Relaxed structures from a DFT study of gaseous ZnEtCl; name: chloro(ethyl)zinc

They can include metastable forms and fragments. An ion may have rearranged or come apart. Learned potentials proposed many of the starting structures.

The cation of ZnEtCl (2 C, 1 Cl, 5 H and 1 Zn atoms, charge +1, doublet), relaxed in ωB97X-D3(BJ):
9
pbc="F F F"
Zn 0.948 -1.487 -0.004
C -0.883 0.644 -0.217
C 0.464 0.554 0.382
H -0.905 0.511 -1.302
H -1.643 0.04 0.284
H -1.195 1.7 -0.049
H 0.56 0.509 1.47
H 1.314 0.991 -0.149
Cl 1.341 -3.463 -0.415

The anion of ZnEtCl (2 C, 1 Cl, 5 H and 1 Zn atoms, charge -1, doublet), relaxed in ωB97X-D3(BJ):
9
pbc="F F F"
Zn 0.957 -0.561 1.728
C -0.6 0.368 -0.656
C 0.838 0.089 -0.207
H -1.238 -0.508 -0.499
H -1.048 1.177 -0.07
H -0.681 0.654 -1.717
H 1.466 0.979 -0.332
H 1.287 -0.695 -0.833
Cl -0.982 -1.503 2.586
